Relaxed point defects in Cu2HgSiSSe3 (Pmn21)

Each is one defect in a periodic cell, named by the atoms that it adds and removes. Nearby atoms may have rearranged, and its site needn't be the most stable one. Unless it was free, the lattice is the bulk crystal's, which may come from another functional.

One interstitial Hg atom (Cu16Hg9S8Se24Si8, charge +2), relaxed in r2SCAN:
65
Lattice="7.9316 6.7568 -6.4703 7.9316 -6.7568 -6.4703 -7.9316 6.7568 -6.4703" pbc="T T T"
Cu 5.874 5.487 -16.144
Se 7.932 4.344 -15.618
Se 5.913 7.77 -15.284
S 3.954 4.779 -15.206
Si 3.977 4.641 -13.08
Cu 6.169 1.104 -12.975
Cu 9.81 1.172 -12.958
Hg 7.936 4.337 -12.978
Cu 13.889 1.186 -12.948
Cu 1.896 7.978 -12.897
Cu 5.994 8.028 -12.886
Cu 1.913 1.33 -12.837
Se 4.114 2.403 -12.486
Se 11.853 2.4 -12.447
Se 3.93 9.171 -12.371
Se 2.105 5.649 -12.178
Se 5.763 5.725 -12.126
S -0.112 1.9 -11.872
S 7.97 1.962 -11.902
S -0.009 8.722 -11.927
Hg 2.452 2.915 -10.464
Si 8.087 2.066 -9.753
Hg 11.866 2.502 -9.831
Cu 1.933 5.422 -9.753
Si -0.037 8.891 -9.782
Cu 5.811 -1.292 -9.709
Cu 2.029 -1.206 -9.706
Cu 9.972 -1.238 -9.669
Si -0.235 2.044 -9.698
Cu -2.155 5.559 -9.679
Cu 5.935 5.58 -9.706
Hg 3.892 9.164 -9.732
Hg 5.166 3.095 -9.643
Se 7.903 -2.377 -9.173
Se 8.017 4.321 -9.151
Se -0.167 4.304 -9.134
Se 1.736 7.743 -8.894
Se -1.865 7.836 -8.891
Se 6.117 7.836 -8.877
Se 6.274 0.943 -8.832
Se 1.629 1.011 -8.811
Se 9.863 1.033 -8.832
S 3.914 -1.958 -8.697
S -4.016 4.802 -8.665
S 3.906 5.131 -8.581
Hg 7.755 -2.496 -6.549
Si 3.916 -2.13 -6.547
Hg -0.007 4.307 -6.488
Hg 7.929 4.353 -6.486
Si -4.005 4.624 -6.52
Si 3.942 4.663 -6.476
Cu 1.903 1.243 -6.44
Cu 6.04 1.206 -6.444
Se 3.969 2.408 -6.019
Se 5.723 -1.054 -5.617
Se 2.129 -1.033 -5.622
Se -5.795 5.745 -5.629
Se -2.172 5.666 -5.624
Se 2.112 5.69 -5.591
Se 5.773 5.69 -5.591
S -0.011 1.945 -5.437
Hg 3.907 2.408 -3.367
Si -0.008 2.158 -3.301
Cu 2.082 -1.127 -3.209
Se 1.794 1.117 -2.341

One interstitial Hg atom (Cu16Hg9S8Se24Si8, charge +1, atomic moments summing to 0.8 μB), relaxed in r2SCAN:
65
Lattice="7.9316 6.7568 -6.4703 7.9316 -6.7568 -6.4703 -7.9316 6.7568 -6.4703" pbc="T T T"
Cu 5.887 5.524 -16.132
Se 7.921 4.332 -15.62
Se 5.919 7.8 -15.278
S 3.945 4.838 -15.234
Si 3.962 4.611 -13.112
Cu 6.152 1.13 -12.954
Cu 9.792 1.178 -12.954
Hg 7.944 4.337 -12.976
Cu 13.888 1.176 -12.946
Cu 1.906 7.979 -12.893
Cu 5.982 7.998 -12.878
Cu 1.86 1.332 -12.824
Se 4.053 2.354 -12.743
Se 11.847 2.4 -12.454
Se 3.935 9.174 -12.362
Se 2.129 5.649 -12.151
Se 5.747 5.69 -12.123
S -0.123 1.923 -11.866
S 7.959 1.966 -11.885
S -0.004 8.715 -11.929
Hg 2.541 2.865 -10.429
Hg 11.869 2.504 -9.834
Hg 5.167 3.052 -9.833
Si -0.036 8.88 -9.785
Cu 5.82 -1.274 -9.713
Cu 2.033 -1.243 -9.711
Cu 9.937 -1.222 -9.655
Si -0.208 2.046 -9.689
Si 8.067 2.068 -9.728
Cu 1.974 5.388 -9.717
Cu -2.142 5.539 -9.69
Cu 5.901 5.534 -9.678
Hg 3.891 9.16 -9.715
Se 7.892 -2.396 -9.164
Se -0.143 4.304 -9.135
Se 8.009 4.33 -9.149
Se 1.739 7.75 -8.895
Se -1.851 7.815 -8.902
Se 6.114 7.822 -8.881
Se 1.578 0.944 -8.784
Se 6.307 0.922 -8.796
Se 9.864 1.054 -8.825
S 3.926 -1.953 -8.698
S -4.01 4.812 -8.66
S 3.914 5.271 -8.501
Hg 7.814 -2.457 -6.53
Si 3.926 -2.129 -6.55
Hg 0.015 4.308 -6.492
Hg 7.917 4.348 -6.49
Si -3.998 4.629 -6.515
Si 3.938 4.705 -6.471
Cu 6.018 1.223 -6.429
Cu 1.9 1.253 -6.433
Se 3.958 2.436 -6.012
Se 5.726 -1.056 -5.619
Se 2.142 -1.033 -5.62
Se -5.798 5.736 -5.628
Se -2.164 5.674 -5.628
Se 2.095 5.706 -5.562
Se 5.787 5.699 -5.567
S -0.026 1.94 -5.439
Si -0.015 2.145 -3.303
Hg 3.925 2.438 -3.34
Cu 2.077 -1.143 -3.212
Se 1.783 1.103 -2.359

One interstitial Si atom (Cu16Hg8S8Se24Si9, charge +2), loosely relaxed in r2SCAN:
65
Lattice="7.9316 6.7568 -6.4703 7.9316 -6.7568 -6.4703 -7.9316 6.7568 -6.4703" pbc="T T T"
Hg 4.03 9.177 -16.225
Cu 5.777 5.557 -16.137
Se 7.815 4.351 -15.598
Se 6.137 7.812 -15.321
S 3.87 4.838 -15.189
Si 3.923 4.726 -13.057
Cu 6.063 1.196 -12.929
Cu 9.848 1.231 -12.884
Cu 14.011 1.269 -12.939
Hg 7.897 4.345 -12.944
Cu 1.961 7.957 -12.916
Cu 6.083 8.018 -12.918
Cu 2.095 1.154 -12.737
Se 11.92 2.385 -12.389
Se 4.06 2.502 -12.404
Se 4.003 9.128 -12.395
Se 2.096 5.686 -12.098
Se 5.743 5.747 -12.107
S 0.06 1.949 -11.938
S 7.944 1.961 -11.903
S 0.076 8.661 -11.875
Si 3.493 0.218 -10.657
Cu 5.576 -1.081 -9.773
Si -0.02 2.128 -9.803
Si 8.035 2.146 -9.766
Hg 4.604 2.922 -9.822
Cu 9.857 -1.223 -9.651
Cu -2.124 5.523 -9.697
Cu 5.827 5.484 -9.695
Cu 1.953 5.566 -9.692
Si -0.018 8.893 -9.733
Hg 3.979 9.044 -9.748
Cu 1.925 -1.277 -9.598
Se 7.772 -2.356 -9.196
Se -0.052 4.343 -9.19
Se 7.937 4.379 -9.153
Se 1.831 1.105 -8.873
Se 9.81 1.079 -8.851
Se -1.828 7.802 -8.864
Se 6.152 7.785 -8.857
Se 6.224 1.083 -8.8
Se 1.783 7.834 -8.822
S -4.014 4.802 -8.678
S 3.868 -2.073 -8.637
S 3.858 4.989 -8.61
Hg 7.863 -2.422 -6.559
Hg 7.399 4.052 -6.607
Hg 0.12 4.201 -6.577
Si -3.935 4.558 -6.56
Si 3.938 -2.147 -6.469
Si 3.9 4.674 -6.472
Cu 1.967 1.188 -6.404
Cu 6.058 1.298 -6.399
Se 3.975 2.436 -5.933
Se -2.115 5.649 -5.701
Se 2.126 -1.075 -5.58
Se 5.746 -1.029 -5.628
Se -5.878 5.543 -5.648
Se 2.082 5.708 -5.585
Se 5.71 5.77 -5.578
S 0.047 1.916 -5.41
Si 0.004 2.169 -3.264
Hg 3.974 2.437 -3.273
Cu 2.043 -1.121 -3.161
Se 1.826 1.138 -2.296

S in place of one Cu atom (Cu15Hg8S9Se24Si8, charge +1), relaxed in r2SCAN:
64
Lattice="7.9316 6.7568 -6.4703 7.9316 -6.7568 -6.4703 -7.9316 6.7568 -6.4703" pbc="T T T"
Cu 5.853 5.525 -16.153
Se 7.877 4.35 -15.588
Se 6.094 7.816 -15.344
S 3.954 4.833 -15.162
Cu 6.16 1.242 -12.956
Cu 14.049 1.233 -12.968
Si 4.014 4.705 -13.023
Cu 6.059 8.061 -12.969
Cu 9.916 1.227 -12.905
Hg 7.884 4.372 -12.935
Cu 1.941 7.959 -12.883
Se 11.986 2.386 -12.391
Se 4.183 2.533 -12.41
Se 3.992 9.151 -12.388
S 1.86 0.926 -12.19
Se 2.156 5.674 -12.077
Se 5.763 5.828 -12.086
S 8.017 1.977 -11.92
S 0.036 8.658 -11.879
S 0.051 1.808 -11.839
Si 7.95 2.142 -9.774
Hg 4.021 2.492 -9.778
Hg 11.846 2.472 -9.751
Cu 5.856 -1.216 -9.683
Cu 9.995 -1.182 -9.69
Cu -2.092 5.537 -9.667
Cu 2.056 5.547 -9.663
Cu 5.853 5.569 -9.687
Si -0.003 8.891 -9.735
Hg 4 9.159 -9.72
Si 0.033 2.1 -9.62
Cu 2.037 -1.306 -9.546
Se 7.93 -2.381 -9.262
Se -0.011 4.357 -9.209
Se 7.928 4.376 -9.204
Se 6.138 1.066 -8.869
Se -1.818 7.816 -8.868
Se 6.18 7.842 -8.897
Se 1.879 1.043 -8.818
Se 9.749 1.079 -8.831
Se 1.824 7.829 -8.847
S 3.99 -1.974 -8.655
S -4.002 4.835 -8.668
S 3.958 4.833 -8.674
Hg 7.93 -2.237 -6.66
Hg 7.53 4.11 -6.648
Hg -0.08 4.415 -6.554
Si 3.98 -2.143 -6.517
Cu 6.059 1.256 -6.461
Si -3.981 4.604 -6.54
Si 3.921 4.634 -6.533
Cu 1.946 1.23 -6.439
Se 3.995 2.422 -5.935
Se 2.166 -1.068 -5.625
Se 5.78 -1.045 -5.608
Se 2.111 5.698 -5.634
Se 5.726 5.728 -5.606
Se -2.239 5.759 -5.614
S 0.031 2.019 -5.539
Se -5.949 5.249 -5.484
Si 0.055 2.146 -3.394
Hg 3.932 2.438 -3.277
Cu 2.051 -1.144 -3.22
Se 1.811 1.125 -2.462

Se in place of one Cu atom (Cu15Hg8S8Se25Si8, charge +1), relaxed in r2SCAN:
64
Lattice="7.9316 6.7568 -6.4703 7.9316 -6.7568 -6.4703 -7.9316 6.7568 -6.4703" pbc="T T T"
Cu 5.837 5.495 -16.179
Se 7.893 4.317 -15.619
Se 6.067 7.774 -15.282
S 3.92 4.867 -15.149
Se 1.972 1.946 -13.237
Hg 7.962 4.309 -12.988
Si 4.026 4.746 -13.014
Hg 0.106 10.972 -12.977
Cu 6.126 1.076 -12.907
Cu 13.836 1.127 -12.897
Cu 9.799 1.223 -12.91
Cu 1.911 7.996 -12.885
Cu 6.066 7.996 -12.905
Se 11.835 2.385 -12.367
Se 4.198 2.499 -12.42
Se 4.003 9.07 -12.367
Se 2.193 5.707 -12.058
Se 5.836 5.727 -12.065
S 7.924 1.955 -11.89
S -0.02 8.621 -11.881
S -0.342 2.121 -11.806
Hg -3.603 9.378 -9.86
Cu 2.053 -1.371 -9.676
Cu 9.969 -1.163 -9.689
Si 7.911 2.138 -9.743
Si -0.105 2.156 -9.703
Hg 11.883 2.422 -9.733
Cu 2.074 5.53 -9.66
Cu 5.863 5.569 -9.656
Si 0.024 8.851 -9.744
Hg 3.984 9.211 -9.733
Cu 5.849 -1.257 -9.637
Hg 3.877 2.338 -9.596
Cu -2.072 5.462 -9.646
Se 7.944 -2.37 -9.167
Se 0.008 4.37 -9.101
Se 7.896 4.35 -9.143
Se 1.73 0.991 -8.907
Se 6.099 1.044 -8.855
Se 9.714 1.081 -8.823
Se -1.786 7.755 -8.837
Se 1.839 7.811 -8.838
Se 6.169 7.833 -8.833
S 3.974 4.779 -8.7
S 3.954 -1.954 -8.628
S -3.975 4.766 -8.627
Hg 7.915 -2.255 -6.513
Si 3.951 -2.155 -6.489
Cu 1.872 1.196 -6.499
Hg 0.033 4.368 -6.474
Si -3.993 4.532 -6.476
Si 3.978 4.622 -6.546
Cu 5.993 1.224 -6.447
Se 3.926 2.394 -5.966
Se 2.14 -1.062 -5.592
Se 5.723 -1.039 -5.57
Se -5.776 5.554 -5.573
Se -2.179 5.628 -5.573
Se 5.82 5.621 -5.643
Se 2.187 5.71 -5.618
S 0.016 1.964 -5.438
Si 0.005 2.184 -3.308
Cu 2.057 -1.318 -3.188
Se 1.966 1.079 -2.625

Cu in place of one S atom (Cu17Hg8S7Se24Si8, charge +1), relaxed in r2SCAN:
64
Lattice="7.9316 6.7568 -6.4703 7.9316 -6.7568 -6.4703 -7.9316 6.7568 -6.4703" pbc="T T T"
Cu 5.879 5.631 -16.115
Se 7.933 4.393 -15.651
S 3.975 4.831 -15.151
Se 6.091 7.868 -15.201
Cu 2.015 1.276 -13.084
Cu 13.851 1.275 -13.083
Hg 7.938 4.389 -12.999
Si 3.917 4.661 -12.997
Cu 6.027 1.224 -12.9
Cu 9.838 1.226 -12.899
Hg 0.012 3.438 -12.89
Cu 1.849 7.867 -12.908
Cu 5.939 8.037 -12.755
Se 3.98 2.435 -12.37
Se 11.889 2.436 -12.374
Se 3.852 9.221 -12.414
Se 2.014 5.57 -12.168
Se 5.753 5.713 -12.095
S 7.932 1.997 -11.934
S 0.004 8.724 -11.898
Cu 0.003 1.16 -11.674
Si 7.934 2.155 -9.778
Cu -2.078 5.564 -9.755
Cu 2.078 5.566 -9.754
Hg -3.89 9.238 -9.761
Hg 3.899 9.236 -9.764
Cu 9.977 -1.225 -9.651
Cu 2.052 -1.122 -9.65
Hg 3.991 2.458 -9.711
Hg 11.879 2.456 -9.716
Cu 5.872 5.516 -9.698
Si 0.004 8.917 -9.747
Cu 5.888 -1.23 -9.649
Si 0.002 2.141 -9.615
Se 0 4.395 -9.196
Se 7.933 4.377 -9.155
Se 7.934 -2.355 -9.032
Se 6.11 7.847 -8.964
Se 6.131 1.077 -8.865
Se 9.738 1.079 -8.863
Se -1.8 7.819 -8.849
Se 1.808 7.821 -8.847
S 3.954 -1.925 -8.683
Se 1.844 1.111 -8.729
S -3.962 4.861 -8.684
S 3.962 4.862 -8.683
Hg 0.004 4.426 -6.551
Si 4.024 -2.094 -6.529
Hg 7.937 4.28 -6.52
Si -3.99 4.698 -6.544
Si 3.996 4.698 -6.542
Cu 6.094 1.107 -6.439
Cu 2.003 1.279 -6.282
Se 4.089 2.464 -5.941
Se 5.928 -1.188 -5.698
Se 2.187 -1.044 -5.624
Se -2.17 5.712 -5.591
Se 2.177 5.714 -5.591
Se -5.84 5.817 -5.611
Se 5.847 5.815 -5.608
S 0.004 2.036 -5.454
Si 0.002 2.236 -3.326
Cu 2.06 -1.238 -3.226
Se 1.827 1.092 -2.495

Cu in place of one S atom (Cu17Hg8S7Se24Si8, charge -1), relaxed in r2SCAN:
64
Lattice="7.9316 6.7568 -6.4703 7.9316 -6.7568 -6.4703 -7.9316 6.7568 -6.4703" pbc="T T T"
Hg 4.043 9.155 -16.174
Cu 5.853 5.604 -16.075
Se 7.931 4.364 -15.628
S 3.951 4.797 -15.124
Se 6.056 7.799 -15.096
Cu 2.019 1.313 -13.113
Cu 13.846 1.309 -13.115
Hg 7.933 4.429 -12.96
Si 3.909 4.658 -12.966
Cu 6.038 1.213 -12.896
Cu 9.822 1.213 -12.893
Cu 1.854 7.856 -12.884
Hg 0.002 11.067 -12.935
Cu 5.92 8.078 -12.747
Se 3.989 2.422 -12.362
Se 11.874 2.419 -12.365
Se 3.827 9.245 -12.368
Se 2.023 5.569 -12.155
Se 5.74 5.714 -12.066
Se 2.078 -0.897 -12.042
Se 13.783 -0.9 -12.046
S 7.929 2.001 -11.912
S 0 8.717 -11.886
Cu 0.001 0.996 -11.746
Si 7.932 2.131 -9.752
Cu 5.872 -1.221 -9.658
Cu 9.991 -1.219 -9.659
Si 0.006 1.887 -9.708
Hg 3.889 2.398 -9.701
Cu -2.043 5.465 -9.739
Cu 2.039 5.467 -9.739
Cu 5.866 5.481 -9.682
Si 0 8.89 -9.733
Hg -3.879 9.205 -9.717
Hg 3.877 9.203 -9.723
Cu 2.079 -1.151 -9.603
Se 7.932 -2.36 -9.165
Se -0.001 4.215 -9.237
Se 7.93 4.353 -9.12
Se 6.107 7.829 -9.003
Se 6.117 1.075 -8.853
Se 9.747 1.075 -8.851
Se -1.787 7.763 -8.845
Se 1.786 7.764 -8.842
S 3.979 -1.962 -8.654
S -3.968 4.84 -8.659
S 3.963 4.84 -8.659
Se 1.88 1.041 -8.615
Hg 7.921 -3.541 -6.558
Hg 0 4.344 -6.63
Si 4.022 -2.102 -6.497
Si -4.01 4.713 -6.519
Si 4.01 4.713 -6.519
Cu 6.08 1.097 -6.417
Cu 2.022 1.323 -6.266
Se 4.112 2.489 -5.892
Se 5.907 -1.188 -5.683
Se 2.193 -1.043 -5.596
Se -2.169 5.704 -5.601
Se 2.168 5.703 -5.602
S 0.002 1.981 -5.482
Si 0 2.232 -3.363
Cu 2.061 -1.273 -3.211
Se 1.823 1.072 -2.529

Cu in place of one S atom (Cu17Hg8S7Se24Si8, charge -3), relaxed in r2SCAN:
64
Lattice="7.9316 6.7568 -6.4703 7.9316 -6.7568 -6.4703 -7.9316 6.7568 -6.4703" pbc="T T T"
Hg 4.037 9.154 -16.179
Cu 5.874 5.6 -16.021
Se 7.933 4.363 -15.656
S 3.944 4.798 -15.13
Se 6.071 7.818 -15.097
Cu 2.057 1.38 -13.11
Cu 13.81 1.38 -13.111
Hg 7.937 4.428 -12.986
Si 3.936 4.73 -12.976
Cu 6.036 1.205 -12.908
Cu 9.827 1.207 -12.906
Hg -0.002 3.143 -12.902
Cu 1.816 7.929 -12.938
Cu 5.929 8.127 -12.748
Hg -0.001 11.727 -12.714
Se 4.03 2.51 -12.374
Se 11.837 2.511 -12.376
Se 3.844 9.292 -12.395
Se 2.059 5.655 -12.176
Se 5.769 5.765 -12.06
S 7.932 2.004 -11.96
S 0.005 8.85 -11.93
Se 2.646 -0.619 -11.85
Se 13.216 -0.616 -11.848
Cu 0.001 0.65 -11.825
Si 0.005 1.753 -9.853
Si 7.934 2.178 -9.804
Cu -2.043 5.452 -9.76
Cu 2.048 5.453 -9.762
Si 0.004 8.875 -9.815
Hg -3.888 9.194 -9.752
Hg 3.892 9.194 -9.754
Cu 5.898 -1.234 -9.694
Cu 9.973 -1.23 -9.69
Hg 3.899 2.395 -9.706
Cu 5.901 5.477 -9.656
Cu 2.062 -1.162 -9.554
Se 0.003 4.124 -9.452
Se 7.936 -2.373 -9.11
Se 7.932 4.313 -9.097
Se 6.11 7.83 -8.973
Se 6.132 1.07 -8.905
Se 9.738 1.073 -8.903
Se -1.779 7.765 -8.867
Se 1.786 7.764 -8.864
S 3.993 -1.958 -8.661
S -3.954 4.857 -8.651
S 3.957 4.854 -8.65
Se 1.868 1.056 -8.626
Hg 0.004 4.305 -6.835
Si 4.002 -2.026 -6.506
Cu 6.13 1.167 -6.47
Si -3.883 4.774 -6.497
Si 3.888 4.774 -6.496
Cu 2.017 1.368 -6.279
Se 4.101 2.534 -5.924
Se 5.88 -1.103 -5.703
Se -1.97 5.657 -5.656
Se 1.976 5.658 -5.655
Se 2.169 -0.993 -5.589
S 0.007 1.962 -5.443
Si 0.002 2.24 -3.344
Cu 2.031 -1.279 -3.183
Se 1.825 1.074 -2.501

Cu in place of one Se atom (Cu17Hg8S8Se23Si8, charge +1), relaxed in r2SCAN:
64
Lattice="7.9316 6.7568 -6.4703 7.9316 -6.7568 -6.4703 -7.9316 6.7568 -6.4703" pbc="T T T"
Cu 5.833 5.571 -16.068
Se 7.938 4.44 -15.59
Se 6.139 7.851 -15.279
S 3.929 4.824 -15.083
Cu 1.935 1.165 -12.881
Cu 13.929 1.158 -12.878
Hg 7.935 4.342 -12.921
Si 3.943 4.599 -12.923
Cu 1.896 7.991 -12.853
Cu 6.094 7.966 -12.86
Hg 0.005 11.108 -12.921
Cu 6.032 1.137 -12.793
Cu 9.826 1.14 -12.8
Se 3.971 2.369 -12.362
Se 11.891 2.364 -12.363
Se 3.977 9.124 -12.38
S -0.002 1.784 -11.955
Se 2.078 5.66 -11.989
Se 5.749 5.701 -12.031
S 7.93 1.971 -11.851
S -0.003 8.717 -11.855
Cu -0.044 4.388 -10.245
Si -0.002 2.122 -9.808
Cu 5.906 -1.255 -9.695
Cu 9.959 -1.254 -9.698
Si 7.932 2.134 -9.702
Hg 3.988 2.362 -9.709
Hg 11.877 2.353 -9.711
Si 0 8.96 -9.719
Hg 4.077 9.219 -9.748
Cu 2.109 -1.177 -9.596
Cu 5.824 5.486 -9.616
Cu -2.1 5.712 -9.577
Cu 2.059 5.681 -9.575
Se 7.932 -2.455 -9.154
Se 7.931 4.361 -9.105
Se 6.133 1.028 -8.807
Se 9.728 1.026 -8.803
Se 1.792 1.102 -8.809
Se 6.125 7.772 -8.827
Se -1.826 7.944 -8.772
Se 1.82 7.93 -8.777
S 4.004 -1.937 -8.61
S -3.914 4.745 -8.647
S 3.903 4.752 -8.648
Hg -0.003 5.035 -7.759
Hg 7.948 -2.589 -6.587
Si -3.891 4.605 -6.484
Si 3.89 4.604 -6.485
Si 3.992 -2.162 -6.45
Cu 1.832 1.214 -6.39
Cu 6.033 1.232 -6.386
Se 3.951 2.366 -5.912
Se -1.994 5.573 -5.679
Se 1.995 5.576 -5.681
Se 2.189 -1.054 -5.562
Se -5.716 5.661 -5.558
Se 5.719 5.653 -5.559
Se 5.862 -1.102 -5.519
S -0.003 2.094 -5.435
Si -0.001 2.07 -3.339
Hg 3.851 2.469 -3.282
Cu 2.105 -1.269 -3.147
Se 1.806 1.016 -2.357

Cu in place of one Se atom (Cu17Hg8S8Se23Si8, charge -1), relaxed in r2SCAN:
64
Lattice="7.9316 6.7568 -6.4703 7.9316 -6.7568 -6.4703 -7.9316 6.7568 -6.4703" pbc="T T T"
Hg 4.009 9.099 -16.162
Cu 5.816 5.629 -16.109
Se 7.932 4.475 -15.619
Se 6.181 7.888 -15.29
S 3.922 4.871 -15.071
Hg 7.932 4.359 -12.951
Cu 1.924 1.283 -12.923
Cu 13.936 1.286 -12.923
Hg 0.001 3.645 -12.938
Si 3.914 4.636 -12.914
Cu 1.866 7.974 -12.869
Cu 6.094 7.979 -12.875
Hg -0.001 11.238 -12.853
Cu 6.045 1.131 -12.812
Cu 9.818 1.131 -12.81
Se 3.965 2.398 -12.364
Se 11.897 2.399 -12.363
Se 3.983 9.09 -12.398
Se 2.047 5.675 -12.018
Se 5.753 5.696 -12.035
S -0.002 1.009 -11.852
S 7.931 1.981 -11.854
S -0.001 8.781 -11.869
Cu 0.014 4.38 -10.432
Si 0.001 2.153 -10.026
Hg 4.084 9.293 -9.773
Cu 5.941 -1.282 -9.693
Cu 9.922 -1.28 -9.696
Si 7.932 2.152 -9.704
Hg 3.922 2.342 -9.691
Si 0 9.005 -9.725
Cu 2.117 -1.13 -9.642
Cu 5.816 5.478 -9.619
Cu -2.098 5.76 -9.642
Cu 2.108 5.769 -9.639
Se 7.933 4.37 -9.081
Se 7.932 -2.486 -9.036
Se 6.117 7.783 -8.858
Se 6.134 1.043 -8.829
Se 9.729 1.041 -8.827
Se 1.75 1.128 -8.818
Se -1.842 8.001 -8.795
Se 1.845 8.007 -8.792
S -3.875 4.761 -8.657
S 3.878 4.76 -8.656
S 4.007 -1.888 -8.601
Hg 0.004 5.11 -7.955
Si -3.816 4.575 -6.495
Si 3.818 4.575 -6.494
Si 4.018 -2.118 -6.444
Cu 1.839 1.223 -6.403
Cu 6.065 1.217 -6.402
Se 3.949 2.333 -5.926
Se -1.95 5.553 -5.668
Se 1.948 5.551 -5.673
Se 2.178 -1.061 -5.565
Se 5.886 -1.081 -5.551
Se -5.609 5.649 -5.607
Se 5.609 5.651 -5.603
S 0 2.088 -5.442
Si 0.002 2.083 -3.354
Hg 3.855 2.538 -3.3
Cu 2.118 -1.278 -3.148
Se 1.819 1.027 -2.388

Cu in place of one Se atom (Cu17Hg8S8Se23Si8, charge -3), loosely relaxed in r2SCAN:
64
Lattice="7.9316 6.7568 -6.4703 7.9316 -6.7568 -6.4703 -7.9316 6.7568 -6.4703" pbc="T T T"
Hg 4.092 9.077 -16.157
Cu 5.789 5.515 -16.141
Se 7.934 4.429 -15.654
Se 6.159 7.747 -15.253
S 3.898 4.864 -15.05
Cu 1.842 1.367 -12.925
Cu 14.022 1.37 -12.927
Hg -0.003 3.76 -12.887
Hg 7.933 4.41 -12.947
Si 3.911 4.681 -12.902
Cu 1.896 8.009 -12.905
Cu 6.075 7.952 -12.871
Hg -0.002 11.233 -12.865
Cu 6.005 1.191 -12.803
Cu 9.858 1.19 -12.803
Se 3.926 2.426 -12.357
Se 11.938 2.425 -12.357
Se 4.009 9.118 -12.398
Se 5.759 5.687 -12.028
Se 2.154 5.779 -11.996
S 7.932 1.971 -11.859
S 0 8.749 -11.884
S -0.001 0.874 -11.751
Cu -0.001 4.246 -10.354
Si 0 2.042 -9.954
Hg 4.041 9.256 -9.753
Cu 5.924 -1.255 -9.71
Cu 9.939 -1.252 -9.713
Cu 2.146 -1.238 -9.67
Si 7.932 2.162 -9.722
Hg 3.842 2.321 -9.686
Si 0.002 8.972 -9.742
Cu 5.818 5.511 -9.616
Cu -2.088 5.705 -9.625
Cu 2.088 5.706 -9.63
Se 7.933 -2.438 -9.17
Se 7.933 4.385 -9.106
Se 6.14 7.814 -8.858
Se 1.776 0.992 -8.78
Se 6.128 1.062 -8.85
Se 9.736 1.062 -8.848
Se -1.83 7.974 -8.787
Se 1.834 7.975 -8.786
S -3.893 4.75 -8.666
S 3.893 4.752 -8.669
S 4.034 -1.896 -8.58
Hg 0.002 5.151 -7.953
Si -3.808 4.587 -6.502
Si 3.809 4.586 -6.504
Si 4.022 -2.076 -6.431
Cu 1.857 1.197 -6.399
Cu 6.037 1.252 -6.438
Se 3.925 2.361 -5.929
Se -1.971 5.604 -5.68
Se 1.971 5.603 -5.685
Se 2.175 -1.069 -5.559
Se -5.606 5.64 -5.627
Se 5.604 5.642 -5.626
Se 5.775 -0.975 -5.522
S 0 2.043 -5.476
Si 0.003 2.151 -3.384
Hg 3.899 2.504 -3.282
Cu 2.115 -1.245 -3.146
Se 1.798 1.058 -2.387

Cu in place of one Se atom (Cu17Hg8S8Se23Si8, charge -2, atomic moments summing to 0.7 μB), relaxed in r2SCAN:
64
Lattice="7.9316 6.7568 -6.4703 7.9316 -6.7568 -6.4703 -7.9316 6.7568 -6.4703" pbc="T T T"
Hg 4.057 9.087 -16.163
Cu 5.803 5.567 -16.127
Se 7.933 4.451 -15.634
Se 6.168 7.813 -15.268
S 3.912 4.861 -15.065
Hg 7.932 4.378 -12.951
Cu 1.865 1.345 -12.922
Cu 13.999 1.349 -12.926
Hg -0.002 3.718 -12.913
Si 3.92 4.66 -12.909
Cu 1.893 7.994 -12.886
Cu 6.095 7.962 -12.87
Hg -0.001 11.234 -12.86
Cu 6.019 1.163 -12.808
Cu 9.845 1.161 -12.808
Se 3.943 2.412 -12.36
Se 11.921 2.412 -12.36
Se 4.006 9.104 -12.395
Se 2.113 5.731 -12.011
Se 5.765 5.689 -12.03
S 7.932 1.973 -11.858
S -0.001 8.763 -11.885
S -0.001 0.913 -11.789
Cu 0.001 4.307 -10.385
Si 0.001 2.086 -9.993
Hg 4.06 9.274 -9.764
Cu 5.933 -1.263 -9.706
Cu 9.93 -1.262 -9.708
Cu 2.132 -1.19 -9.657
Si 7.932 2.154 -9.713
Hg 3.875 2.331 -9.693
Si 0.001 8.991 -9.742
Cu 5.814 5.495 -9.612
Cu -2.088 5.734 -9.631
Cu 2.092 5.736 -9.634
Se 7.933 -2.456 -9.105
Se 7.933 4.375 -9.093
Se 6.126 7.802 -8.858
Se 1.766 1.056 -8.796
Se 6.127 1.055 -8.841
Se 9.737 1.054 -8.839
Se -1.833 7.992 -8.793
Se 1.837 7.993 -8.792
S -3.88 4.752 -8.66
S 3.881 4.753 -8.661
S 4.02 -1.899 -8.594
Hg 0.003 5.114 -7.944
Si -3.81 4.581 -6.497
Si 3.811 4.581 -6.498
Si 4.012 -2.096 -6.438
Cu 1.839 1.206 -6.399
Cu 6.039 1.238 -6.418
Se 3.927 2.348 -5.924
Se -1.958 5.58 -5.678
Se 1.957 5.578 -5.682
Se 2.167 -1.068 -5.561
Se -5.605 5.642 -5.617
Se 5.604 5.643 -5.616
Se 5.817 -1.024 -5.538
S 0 2.083 -5.458
Si 0.002 2.124 -3.367
Hg 3.878 2.52 -3.292
Cu 2.12 -1.261 -3.142
Se 1.811 1.046 -2.385
